Relaxed surfaces of La8SiTa6WO32 (P1)

Miller indices refer to the conventional cell with roughly a = 7.6 Å, b = 11.1 Å, c = 7.7 Å, alpha = 90.0°, beta = 101.4°, gamma = 90.0°. A slab's termination, or an adsorbate's site, needn't be the most stable one. Unless it was free, the lattice is the bulk crystal's, which may come from another functional.

A (01-1) slab (16 La, 64 O, 2 Si, 12 Ta and 2 W atoms), relaxed in r2SCAN with the first 38 atoms held:
96
Lattice="7.5821 0 0 1.8101 13.4866 0 0 0 27.957" pbc="T T F"
La 6.296 5.29 11.847
La 7.237 11.873 11.849
O 3.928 3.989 12.025
O 4.006 9.763 12.139
La 1.476 8.262 12.161
La 0.67 1.668 12.335
O 6.216 2.927 12.428
Ta 3.179 11.556 12.538
Ta 2.218 4.813 12.609
O 6.818 9.602 12.72
O 5.109 7.359 12.911
O 1.811 12.895 12.889
O 8.257 5.965 13.054
O 4.129 1.557 13.278
O 4.602 12.469 13.469
O 1.842 3.317 13.83
O 2.999 5.917 14.127
O 6.854 12.163 14.215
O 5.811 5.181 14.316
O 2.61 10.793 14.357
O 8.709 8.429 14.556
O 7.451 1.616 14.751
Ta 4.687 6.627 14.816
La 5.433 2.869 14.938
Si 5.468 13.068 14.915
La 6.265 9.847 15.061
O 2.356 0.705 15.231
O 3.938 8.511 15.231
La 8.861 12.776 15.301
La 8.233 6.182 15.49
O 4.816 0.573 15.74
Ta 1.461 2.389 15.69
O 6.262 7.49 15.68
Ta 2.271 9.403 15.689
O 7.872 3.919 16.072
O 5.128 11.887 16.075
O 8.237 10.478 16.241
O 3.073 3.325 16.297
O 6.394 3.325 7.728
O 7.215 9.744 7.852
O 4.4 10.561 8.049
O 2.445 1.968 8.116
O 2.564 13.093 8.203
O 1.681 6.048 8.404
O 4.222 5.197 8.609
O 5.554 13.012 8.633
La 7.399 7.53 8.715
Ta 6.079 11.024 8.654
La 6.134 0.831 8.773
La 1.104 3.713 8.85
Si 5.526 4.192 8.798
Ta 2.1 0.496 9.172
La 2.31 10.867 9.161
O 7.799 12.003 9.325
O 6.662 5.233 9.409
Ta 3.182 6.753 9.435
O 2.081 8.351 9.494
O 0.485 1.583 9.889
O 5.129 3.03 9.873
O 4.804 7.745 9.888
O 5.949 10.294 10.361
O 3.577 12.379 10.745
O 2.981 1.523 10.845
O 7.154 7.625 10.967
O 5.587 0.715 11.078
O 1.098 4.041 11.234
O 2.769 6.272 11.159
O 1.629 10.583 11.503
Ta 5.523 8.706 11.637
W 4.548 2.156 11.681
O 4.273 5.893 16.517
O 1.913 7.842 16.918
O 3.022 10.517 17.212
O 5.44 2.932 17.289
O 0.989 1.74 17.395
O 5.692 9.641 17.522
O 8.566 13.134 17.611
O 7.615 6.138 17.863
La 4.439 0.723 18.071
Ta 3.852 4.069 18.051
W 4.691 11.104 18.144
La 5.561 7.277 18.202
La 7.372 3.757 18.437
O 4.053 13.016 18.39
O 2.243 5.081 18.586
Ta 1.752 7.065 18.63
La 8.345 10.665 18.72
O 6.332 11.878 18.726
Ta 0.444 0.237 18.863
O 5.249 4.97 18.96
O 3.46 2.606 19.068
O 3.438 7.478 19.218
O 8.189 8.312 19.426
O 4.136 10.474 19.631
O 7.252 1.69 19.699
O 1.818 12.284 19.936

A (1-10) slab (16 La, 64 O, 2 Si, 12 Ta and 2 W atoms), relaxed in r2SCAN with the first 40 atoms held:
96
Lattice="7.8897 0 0 -1.5772 13.2423 0 0 0 27.8198" pbc="T T F"
O 3.147 7.125 11.83
O 1.358 9.268 11.841
O 3.831 10.974 12.001
La 7.253 2.19 12.117
La 3.34 2.417 12.122
Ta -0.539 8.812 12.102
Ta 3.446 9.051 12.073
O 5.324 8.54 12.335
O 5.588 12.902 12.373
La 5.22 5.992 12.491
Si 3.926 12.64 12.523
La 1.335 5.841 12.641
W -0.318 12.447 12.655
O 1.462 1.044 12.751
O 1.408 12.033 12.833
O -0.914 10.575 12.935
O 5.151 1.091 13.01
O 3.41 4.529 13.177
O 7.116 4.766 13.377
O -0.114 7.826 13.827
O 3.058 8.985 13.993
O 3.779 12.204 14.194
O 7.416 2.33 14.49
O -0.491 12.453 14.615
O 3.132 2.415 14.715
O 1.366 4.578 15.059
O 3.814 6.236 15.064
La 1.717 11.118 15.124
Ta 7.228 4.219 15.176
Ta 3.307 4.292 15.2
La 5.592 10.942 15.233
O 5.311 3.865 15.316
La 5.242 1.298 15.362
O 5.54 8.343 15.482
Ta 3.607 8.07 15.689
La 1.277 1.289 15.791
Ta -0.326 7.94 15.769
O -0.158 9.822 15.947
O 7.002 5.962 16.008
O 1.603 7.624 15.981
O 4.685 4.885 7.91
O -0.449 11.582 8.064
O 5.425 8.117 8.19
O 3.377 11.585 8.419
O 1.294 8.189 8.566
O 0.972 1.886 8.83
O 5.3 1.957 8.759
O 1.52 5.39 8.761
O 3.059 0.171 8.938
La 3.488 6.918 8.889
La 5.338 10.275 8.899
La -0.625 6.88 8.99
Ta -0.475 13.156 9.029
Ta 4.999 0.11 9.165
O 5.462 13.067 9.227
Ta 5.202 3.879 9.344
O 7.179 4.067 9.289
La 1.423 10.19 9.427
Ta 1.275 3.687 9.458
O 3.188 3.429 9.779
O 3.538 9.143 10.077
O 5.142 5.782 10.215
O -0.805 9.359 10.269
O -0.212 12.356 10.734
O 3.265 13.17 10.995
O 5.391 3.386 11.358
O 1.126 3.714 11.363
O -0.372 6.944 11.388
O 7.039 0.097 16.322
O 3.331 9.97 16.376
O 1.842 13.226 16.464
O 0.02 3.309 16.969
O 3.272 3.857 17.069
O 3.727 7.587 17.567
O 5.672 11.042 17.572
O -0.558 7.851 17.743
O 1.303 0.346 18.025
Ta 5.531 12.906 18.335
Ta 3.216 0.059 18.362
La 1.566 6.642 18.406
O 3.578 12.692 18.542
O 6.626 1.607 18.572
W 7.257 3.362 18.715
Si 3.723 3.611 18.659
La 5.541 6.609 18.713
O 5.351 3.894 18.821
La 3.517 9.956 18.815
O 3.475 1.985 18.878
O -0.396 5.257 18.922
La -0.57 9.976 19.008
O 1.301 11.6 19.006
O 1.642 8.693 19.307
O 3.086 4.915 19.356
O 5.385 8.718 19.605
O 6.151 12.062 19.836
O 0.53 2.988 19.905

A (011) slab (16 La, 64 O, 2 Si, 12 Ta and 2 W atoms), relaxed in r2SCAN with the first 41 atoms held:
96
Lattice="7.5821 0 0 -1.6024 13.4397 0 0 0 29.0143" pbc="T T F"
O 1.996 5.162 12.139
W 6.286 0.409 12.274
Ta 5.548 6.982 12.407
O 0.655 11.976 12.371
La 6.265 10.651 12.555
O 3.047 12.935 12.613
La -0.443 3.735 12.733
O 4.779 5.168 12.774
La 2.376 0.878 12.961
La 1.476 7.383 13.042
Ta 2.271 11.088 13.189
O -0.477 6.067 13.307
O 5.835 1.724 13.392
Ta 3.168 4.275 13.443
O 5.709 12.88 13.475
O 1.127 9.687 13.712
O 1.575 3.126 13.845
O 3.938 10.35 13.868
O 5.109 7.775 14.149
O 2.7 5.782 14.613
O 4.062 3.263 14.866
O 6.262 10.418 14.981
O 1.931 11.93 15.04
O 6.522 3.695 15.165
O 1.707 0.617 15.274
O 0.675 7.427 15.506
Ta 4.687 9.309 15.493
La 6.296 6.061 15.722
Si 5.364 2.579 15.811
O 4.498 1.014 15.873
O 2.999 8.417 15.921
La 5.531 12.728 15.874
La 0.651 9.788 16.143
La 1.175 2.84 16.218
O 6.75 1.609 16.418
Ta 2.218 6.612 16.433
Ta 1.472 13.265 16.409
O 5.811 8.341 16.677
O 1.035 5.149 16.803
O 4.273 10.696 16.824
O -0.069 12.052 16.965
O 6.778 3.223 8.095
O 0.227 5.985 8.542
O 6.036 12.679 8.659
O 3.713 7.391 8.868
O 1.682 9.586 8.962
O 2.439 2.992 9.134
Ta 6.592 4.691 9.238
La 0.41 1.61 9.268
O 4.441 10.306 9.292
La -0.307 8.154 9.582
Si 5.53 11.501 9.623
O 4.719 4.066 9.683
La 2.438 5.427 9.769
Ta 3.169 8.795 9.907
La 1.374 11.717 9.976
O -0.719 10.617 10.087
O 2.885 0.658 10.203
Ta 3.9 2.322 10.182
O 0.151 3.885 10.426
O 5.602 1.355 10.534
O 6.077 6.226 10.56
O 1.686 7.567 10.593
O 5.048 12.215 11.027
O 2.587 10.352 11.393
O 4.112 8.011 11.543
O 0.331 1.315 11.695
O 3.496 2.792 11.923
O -0.712 8.365 11.918
O 3.884 5.758 17.051
O 5.024 3.245 17.321
O 2.447 1.345 17.593
O 6.203 5.909 18.103
O 1.71 7.3 18.117
O 2.306 12.687 18.083
O 2.257 10.045 18.221
O 4.97 12.808 18.243
O -0.265 9.568 18.455
Ta 3.647 11.308 18.492
O 0.638 2.984 18.699
W 4.612 4.837 18.735
La 6.184 1.689 18.912
O 2.969 3.955 19.149
La 0.598 5.379 19.211
Ta 2.33 1.964 19.349
La 5.46 8.184 19.257
La -0.468 11.717 19.411
Ta 1.361 8.872 19.697
O 4.859 10.604 19.723
O 5.803 3.952 19.772
O 4.251 6.147 19.839
O 4.022 1.558 19.953
O 1.177 0.715 20.1
O 0.034 7.504 20.228
O 3.051 8.473 20.247
O 0.907 10.404 20.68
